Relaxed surfaces of PtAl2 (Fm-3m)

Miller indices refer to the conventional cell with roughly a = 5.9 Å. A slab's termination, or an adsorbate's site, needn't be the most stable one. Unless it was free, the lattice is the bulk crystal's, which may come from another functional.

A (111) slab (10 Al and 5 Pt atoms), relaxed in r2SCAN:
15
Lattice="4.1749 0 0 -2.0874 3.6155 0 0 0 29.5595" pbc="T T F"
Al 2.087 1.205 7.398
Pt 0 0 8.007
Al 0 2.41 8.808
Al 0 0 10.526
Pt 0 2.41 11.351
Al 2.087 1.205 12.232
Al 0 2.41 13.917
Pt 2.087 1.205 14.78
Al 0 0 15.643
Al 2.087 1.205 17.328
Pt 0 0 18.208
Al 0 2.41 19.033
Al 0 0 20.752
Pt 0 2.41 21.553
Al 2.087 1.205 22.162

A (110) slab (14 Al and 7 Pt atoms), relaxed in r2SCAN:
21
Lattice="4.1749 0 0 0 5.9042 0 0 0 26.7446" pbc="T T F"
Pt 0 0 7.193
Al 2.087 1.389 7.209
Al 2.087 4.516 7.209
Al 0 1.469 9.218
Pt 2.087 2.952 9.156
Al 0 4.436 9.218
Pt 0 0 11.289
Al 2.087 1.482 11.279
Al 2.087 4.422 11.279
Al 0 1.482 13.372
Pt 2.087 2.952 13.372
Al 0 4.422 13.372
Pt 0 0 15.456
Al 2.087 1.482 15.466
Al 2.087 4.422 15.466
Al 0 1.469 17.527
Al 0 4.436 17.527
Pt 2.087 2.952 17.588
Al 2.087 1.389 19.535
Al 2.087 4.516 19.535
Pt 0 0 19.552

A (331) slab (20 Al and 10 Pt atoms), relaxed in r2SCAN:
30
Lattice="4.1749 0 0 2.0874 9.0989 0 0 0 27.0878" pbc="T T F"
Al 2.097 1.296 7.336
Pt 2.098 9.043 7.501
Al 4.186 7.679 7.837
Al 4.186 4.664 8.674
Pt 2.099 3.293 8.835
Al 4.188 1.867 9.127
Al 2.1 8.131 9.829
Pt 4.188 6.689 10.125
Al 2.101 5.251 10.523
Al 2.097 2.389 11.184
Pt 4.185 0.957 11.495
Al 4.184 8.606 11.83
Al 4.179 5.744 12.521
Pt 2.09 4.301 12.88
Al 4.177 2.866 13.215
Al 4.173 0.008 13.873
Pt 4.172 7.671 14.208
Al 2.083 6.228 14.567
Al 2.078 3.366 15.258
Pt 4.165 1.916 15.593
Al 2.078 0.484 15.904
Al 4.162 6.722 16.565
Pt 2.074 5.283 16.963
Al 4.163 3.841 17.259
Al 4.162 1.006 17.96
Pt 4.163 8.679 18.253
Al 2.077 7.308 18.414
Al 2.077 4.293 19.251
Pt 4.165 2.929 19.587
Al 2.078 1.577 19.752

A (211) slab (40 Al and 20 Pt atoms), relaxed in r2SCAN:
60
Lattice="8.3497 0 0 0 10.2263 0 0 0 26.2718" pbc="T T F"
Pt 2.087 3.403 7.249
Al 2.087 0.976 7.348
Al 6.262 1.147 7.527
Pt 4.187 0.098 8.329
Pt 8.338 0.098 8.329
Al 0.03 2.635 8.343
Al 4.145 2.635 8.343
Al 0.005 7.818 8.616
Al 4.17 7.818 8.616
Al 2.087 4.323 9.544
Al 6.262 4.282 9.528
Pt 6.262 6.83 9.549
Al 2.087 9.42 9.523
Al 6.262 9.4 9.538
Pt 2.087 6.85 9.567
Al 4.179 0.838 10.745
Al 8.346 0.838 10.745
Pt 4.182 3.39 10.695
Pt 8.342 3.39 10.695
Al 0 5.933 10.731
Al 4.175 5.933 10.731
Al 2.087 2.562 11.918
Al 6.262 2.551 11.926
Al 2.087 7.682 11.932
Al 6.262 7.677 11.921
Pt 2.087 10.218 11.94
Pt 6.262 10.206 11.954
Al 0.005 4.249 13.109
Al 4.17 4.249 13.109
Pt 4.177 6.818 13.136
Pt 8.347 6.818 13.136
Al 0.005 9.386 13.162
Al 4.17 9.386 13.162
Al 6.262 0.857 14.346
Pt 2.087 3.417 14.332
Pt 6.262 3.429 14.318
Al 2.087 5.953 14.34
Al 2.087 0.847 14.354
Al 6.262 5.958 14.351
Al 4.179 2.571 15.527
Al 8.346 2.571 15.527
Al 0 7.702 15.541
Al 4.175 7.702 15.541
Pt 4.182 0.019 15.577
Pt 8.342 0.019 15.577
Al 2.087 4.215 16.749
Al 6.262 4.235 16.734
Pt 2.087 6.785 16.705
Pt 6.262 6.805 16.723
Al 2.087 9.312 16.728
Al 6.262 9.353 16.743
Al 0.005 5.817 17.656
Al 4.17 5.817 17.656
Al 0.03 0.773 17.928
Al 4.145 0.773 17.928
Pt 4.187 3.31 17.943
Pt 8.338 3.31 17.943
Al 6.262 2.262 18.745
Al 2.087 2.433 18.924
Pt 2.087 0.006 19.023
